Relaxed structures: P-421m BaSe3(100) on Fm-3m SrS(100)

3 cells of BaSe3(100) on 5 of SrS(100), with [001] along [011]; the film is strained by +0.8% and −2.8% in the plane and +1.4% along its normal. The learned potential PET-MAD placed the film on the substrate, for up to three pairs of terminations. DFT then relaxed up to 6 Å on each side of the interface, with the rest of the substrate held and the rest of the film rigid, and the same atoms of each slab alone.

The interface (21 Ba, 30 S, 63 Se and 30 Sr atoms), relaxed in r2SCAN+rVV10:
144
Lattice="4.2603 0 0 0 21.3013 0 0 0 57.6" pbc="T T F"
S 0.004 0.003 7.279
Sr 2.134 2.133 7.325
S 0.004 4.264 7.279
Sr 2.134 6.393 7.325
S 0.004 8.524 7.279
Sr 2.134 10.653 7.325
S 0.004 12.784 7.279
Sr 2.134 14.913 7.325
S 0.004 17.044 7.279
Sr 2.134 19.174 7.325
Sr 0.005 0.004 10.266
S 2.133 2.134 10.282
Sr 0.005 4.264 10.266
S 2.133 6.395 10.282
Sr 0.005 8.524 10.266
S 2.133 10.655 10.282
Sr 0.005 12.785 10.266
S 2.133 14.915 10.282
Sr 0.005 17.045 10.266
S 2.133 19.175 10.282
S 0 0 13.288
Sr 2.13 2.13 13.288
S 0 4.26 13.288
Sr 2.13 6.39 13.288
S 0 8.521 13.288
Sr 2.13 10.651 13.288
S 0 12.781 13.288
Sr 2.13 14.911 13.288
S 0 17.041 13.288
Sr 2.13 19.171 13.288
Sr 0 0 16.301
S 2.13 2.13 16.301
Sr 0 4.26 16.301
S 2.13 6.39 16.301
Sr 0 8.521 16.301
S 2.13 10.651 16.301
Sr 0 12.781 16.301
S 2.13 14.911 16.301
Sr 0 17.041 16.301
S 2.13 19.171 16.301
S 4.255 0.006 19.327
Sr 2.124 2.14 19.328
S 4.258 4.266 19.272
Sr 2.126 6.41 19.288
S 0.002 12.749 19.307
Sr 2.131 14.913 19.282
S 0 17.061 19.282
Sr 2.124 19.179 19.345
S 0 8.547 19.379
Sr 2.131 10.642 19.387
Sr 0.004 4.289 22.212
S 2.147 6.343 22.194
S 2.154 14.955 22.183
Sr 0.011 17.003 22.228
Sr 4.204 0.054 22.322
Sr 4.243 12.847 22.281
S 2.119 2.209 22.359
Sr 0.015 8.463 22.449
S 2.121 19.119 22.41
S 2.142 10.658 22.671
Se 0.668 6.492 24.895
Se 0.704 20.517 25.121
Se 0.604 13.378 25.22
Se 3.534 0.634 26.426
Se 3.416 7.662 26.418
Ba 2.695 11.219 26.447
Se 3.437 14.851 26.408
Ba 2.784 4.335 26.594
Ba 2.793 18.545 26.645
Se 0.585 2.082 27.811
Se 0.494 9.075 27.824
Se 0.561 16.24 27.787
Se 0.683 5.636 28.737
Se 0.694 12.646 28.691
Se 0.703 19.849 28.775
Ba 2.766 0.744 30.12
Ba 2.723 7.836 30.149
Ba 2.747 14.871 30.079
Se 2.017 4.265 30.167
Se 2.03 11.338 30.153
Se 2.035 18.458 30.187
Se 0.683 2.879 31.558
Se 0.683 9.98 31.558
Se 0.683 17.08 31.558
Se 0.555 6.432 32.425
Se 0.555 13.532 32.425
Se 0.555 20.633 32.425
Ba 2.751 4.268 33.843
Ba 2.751 11.368 33.843
Ba 2.751 18.469 33.843
Se 3.497 0.718 33.852
Se 3.497 7.819 33.852
Se 3.497 14.919 33.852
Se 0.559 2.113 35.264
Se 0.559 9.213 35.264
Se 0.559 16.314 35.264
Se 0.68 5.662 36.132
Se 0.68 12.762 36.132
Se 0.68 19.862 36.132
Ba 2.751 0.724 37.553
Se 2 4.271 37.55
Ba 2.751 7.824 37.553
Se 2 11.371 37.55
Ba 2.751 14.925 37.553
Se 2 18.472 37.55
Se 0.683 2.879 38.97
Se 0.683 9.98 38.97
Se 0.683 17.08 38.97
Se 0.555 6.432 39.837
Se 0.555 13.532 39.837
Se 0.555 20.633 39.837
Se 3.497 0.718 41.264
Ba 2.751 4.268 41.256
Se 3.497 7.819 41.264
Ba 2.751 11.368 41.256
Se 3.497 14.919 41.264
Ba 2.751 18.469 41.256
Se 0.559 2.113 42.676
Se 0.559 9.213 42.676
Se 0.559 16.314 42.676
Se 0.68 5.662 43.544
Se 0.68 12.762 43.544
Se 0.68 19.862 43.544
Se 2.007 4.261 44.921
Se 2.007 11.362 44.921
Se 2.007 18.462 44.921
Ba 2.765 0.693 44.993
Ba 2.765 7.793 44.993
Ba 2.765 14.894 44.993
Se 0.694 2.874 46.346
Se 0.694 9.975 46.346
Se 0.694 17.075 46.346
Se 0.578 6.569 47.402
Se 0.578 13.67 47.402
Se 0.578 20.77 47.402
Ba 2.784 4.208 48.461
Ba 2.784 11.308 48.461
Ba 2.784 18.409 48.461
Se 3.534 0.89 48.868
Se 3.534 7.991 48.868
Se 3.534 15.091 48.868
Se 0.611 2.314 50.177
Se 0.611 9.414 50.177
Se 0.611 16.514 50.177

The strained slab of P-421m BaSe3(100) alone (21 Ba and 63 Se atoms), relaxed in r2SCAN+rVV10:
84
Lattice="4.2603 0 0 0 21.3013 0 0 0 38.4" pbc="T T F"
Se 0.599 6.251 6.6
Se 0.599 13.352 6.601
Se 0.599 20.449 6.599
Se 3.501 0.544 7.918
Se 3.501 7.646 7.92
Se 3.501 14.746 7.921
Ba 2.777 4.329 8.289
Ba 2.777 11.43 8.29
Ba 2.777 18.529 8.29
Se 0.562 1.971 9.367
Se 0.562 9.073 9.368
Se 0.563 16.173 9.37
Se 0.686 5.646 10.409
Se 0.686 12.746 10.409
Se 0.686 19.847 10.409
Ba 2.744 0.753 11.745
Ba 2.744 7.853 11.745
Ba 2.745 14.954 11.746
Se 2.02 4.276 11.827
Se 2.02 11.376 11.827
Se 2.02 18.477 11.827
Se 0.676 2.892 13.204
Se 0.676 9.992 13.204
Se 0.676 17.093 13.204
Se 0.548 6.444 14.071
Se 0.548 13.545 14.071
Se 0.548 20.645 14.071
Se 3.49 0.731 15.498
Ba 2.744 4.281 15.489
Se 3.49 7.831 15.498
Ba 2.744 11.381 15.489
Se 3.49 14.932 15.498
Ba 2.744 18.482 15.489
Se 0.552 2.126 16.91
Se 0.552 9.226 16.91
Se 0.552 16.327 16.91
Se 0.673 5.674 17.778
Se 0.673 12.775 17.778
Se 0.673 19.875 17.778
Ba 2.744 0.737 19.199
Se 1.993 4.284 19.196
Ba 2.744 7.837 19.199
Se 1.993 11.384 19.196
Ba 2.744 14.938 19.199
Se 1.993 18.485 19.196
Se 0.676 2.892 20.616
Se 0.676 9.992 20.616
Se 0.676 17.093 20.616
Se 0.548 6.444 21.483
Se 0.548 13.545 21.483
Se 0.548 20.645 21.483
Se 3.49 0.731 22.911
Ba 2.744 4.281 22.902
Se 3.49 7.831 22.911
Ba 2.744 11.381 22.902
Se 3.49 14.932 22.911
Ba 2.744 18.482 22.902
Se 0.552 2.126 24.322
Se 0.552 9.226 24.322
Se 0.552 16.327 24.322
Se 0.673 5.674 25.19
Se 0.673 12.775 25.19
Se 0.673 19.875 25.19
Ba 2.758 0.706 26.639
Se 2 4.274 26.567
Ba 2.758 7.806 26.639
Se 2 11.375 26.567
Ba 2.758 14.907 26.639
Se 2 18.475 26.567
Se 0.687 2.887 27.991
Se 0.687 9.988 27.991
Se 0.687 17.088 27.991
Se 0.571 6.582 29.048
Se 0.571 13.682 29.048
Se 0.571 20.783 29.048
Ba 2.777 4.221 30.107
Ba 2.777 11.321 30.107
Ba 2.777 18.422 30.107
Se 3.527 0.903 30.514
Se 3.527 8.004 30.514
Se 3.527 15.104 30.514
Se 0.604 2.326 31.823
Se 0.604 9.427 31.823
Se 0.604 16.527 31.823
